Relaxed structures: F-43m ZnTe(100) on P42/ncm AuI(001)

2 cells of ZnTe(100) on 2 of AuI(001), with [001] along [110]; the film is strained by −0.6% and −0.6% in the plane and +0.7% along its normal. The learned potential PET-MAD placed the film on the substrate, for up to three pairs of terminations. DFT then relaxed up to 6 Å on each side of the interface, with the rest of the substrate held and the rest of the film rigid, and the same atoms of each slab alone.

The interface (12 Au, 12 I, 12 Te and 12 Zn atoms), relaxed in r2SCAN+rVV10:
48
Lattice="4.2777 4.2777 0 -4.2777 4.2777 0 0 0 50.4" pbc="T T F"
I 0 2.143 6.832
I 0 6.42 6.832
Au 1.066 1.072 8.996
Au -1.066 3.21 8.997
Au 1.066 5.349 8.996
Au -1.066 7.488 8.997
I -2.139 4.278 11.157
I 2.139 4.278 11.157
I 0 2.139 13.864
I 0 6.417 13.864
Au -1.069 1.069 16.01
Au -3.208 3.208 16.01
Au 1.069 3.208 16.01
Au -1.069 5.347 16.01
I -2.139 4.278 18.156
I 2.139 4.278 18.156
I 0.004 2.136 20.863
I 0.009 6.41 20.861
Au -1.059 3.204 23.018
Au -3.191 5.35 23.007
Au 1.07 5.336 23.015
Au -1.075 7.469 23.006
I -2.178 4.227 25.163
I 2.183 4.308 25.161
Zn -0.002 4.262 27.629
Te -0.001 1.848 28.08
Te -0.005 6.676 28.08
Zn -2.142 6.4 29.661
Zn 2.135 6.4 29.656
Te -2.129 4.26 31.196
Te 2.123 4.262 31.196
Zn -0.003 4.26 32.725
Zn -0.003 8.538 32.725
Te -0.003 2.121 34.256
Te -0.003 6.399 34.256
Zn -2.142 6.399 35.788
Zn 2.136 6.399 35.788
Te -2.142 4.26 37.319
Te 2.136 4.26 37.319
Zn -0.003 4.26 38.851
Zn -0.003 8.538 38.851
Te -0.005 2.107 40.386
Te -0.007 6.413 40.383
Zn -2.144 6.397 41.935
Zn 2.132 6.401 41.932
Te -1.859 4.259 43.539
Te 1.835 4.261 43.532
Zn -0.014 8.538 43.585

The strained slab of F-43m ZnTe(100) alone (12 Te and 12 Zn atoms), relaxed in r2SCAN+rVV10:
24
Lattice="4.2777 4.2777 0 -4.2777 4.2777 0 0 0 28.8" pbc="T T F"
Zn -0.007 4.262 6.606
Te -0.001 1.831 6.654
Te -0.005 6.692 6.658
Zn -2.143 6.399 8.256
Zn 2.137 6.396 8.253
Te -2.13 4.259 9.804
Te 2.118 4.26 9.806
Zn -0.006 4.258 11.334
Zn -0.006 8.535 11.334
Te -0.006 2.119 12.866
Te -0.006 6.396 12.866
Zn -2.145 6.396 14.397
Zn 2.133 6.396 14.397
Te -2.145 4.258 15.929
Te 2.133 4.258 15.929
Zn -0.006 4.258 17.46
Zn -0.006 8.535 17.46
Te -0.008 2.104 18.995
Te -0.01 6.41 18.993
Zn -2.147 6.395 20.544
Zn 2.129 6.398 20.541
Te -1.862 4.256 22.148
Te 1.832 4.259 22.142
Zn -0.016 8.535 22.195

The interface (12 Au, 12 I, 12 Te and 12 Zn atoms), relaxed in r2SCAN+rVV10:
48
Lattice="4.2777 4.2777 0 -4.2777 4.2777 0 0 0 53.76" pbc="T T F"
I 0 2.143 6.903
I 0 6.42 6.903
Au 1.066 1.072 9.068
Au -1.066 3.21 9.069
Au 1.066 5.349 9.068
Au -1.066 7.488 9.069
I -2.139 4.278 11.229
I 2.139 4.278 11.229
I 0 2.139 13.936
I 0 6.417 13.936
Au -1.069 1.069 16.082
Au -3.208 3.208 16.082
Au 1.069 3.208 16.082
Au -1.069 5.347 16.082
I -2.139 4.278 18.228
I 2.139 4.278 18.228
I -0.003 2.145 20.929
I -0.003 6.427 20.972
Au 1.071 1.08 23.074
Au -1.068 3.22 23.073
Au 3.208 3.226 23.12
Au 1.07 5.354 23.119
I -2.132 4.294 25.221
I 2.141 4.295 25.274
Te 0.002 6.469 27.925
Zn -1.566 6.476 29.854
Zn 1.568 6.487 29.855
Te -2.141 4.343 31.277
Te 2.139 4.342 31.267
Zn -0.005 0.082 32.818
Zn 0.002 4.319 32.816
Te -0.001 2.201 34.344
Te -0.001 6.478 34.344
Zn -2.14 2.201 35.876
Zn 2.138 2.201 35.876
Te -2.14 4.34 37.407
Te 2.138 4.34 37.407
Zn -0.001 0.062 38.939
Zn -0.001 4.34 38.939
Te -0.001 2.201 40.47
Te -0.001 6.478 40.47
Zn -2.159 2.203 41.992
Zn 2.159 2.2 41.993
Te -2.138 4.34 43.544
Te 2.132 4.338 43.538
Zn -0.005 0.628 44.943
Zn 0.001 3.764 44.95
Te -0.007 2.191 46.879

The strained slab of F-43m ZnTe(100) alone (12 Te and 12 Zn atoms), relaxed in r2SCAN+rVV10:
24
Lattice="4.2777 4.2777 0 -4.2777 4.2777 0 0 0 32" pbc="T T F"
Te 0 6.472 6.511
Zn -1.563 6.484 8.441
Zn 1.562 6.485 8.443
Te -2.142 4.345 9.866
Te 2.137 4.344 9.865
Zn -0.003 0.084 11.412
Zn -0.002 4.319 11.411
Te -0.004 2.201 12.938
Te -0.004 6.479 12.938
Zn -2.143 2.201 14.469
Zn 2.135 2.201 14.469
Te -2.143 4.34 16.001
Te 2.135 4.34 16.001
Zn -0.004 0.062 17.533
Zn -0.004 4.34 17.533
Te -0.004 2.201 19.064
Te -0.004 6.479 19.064
Zn -2.162 2.204 20.586
Zn 2.156 2.2 20.587
Te -2.142 4.34 22.138
Te 2.129 4.339 22.131
Zn -0.008 0.629 23.537
Zn -0.002 3.765 23.544
Te -0.01 2.191 25.473
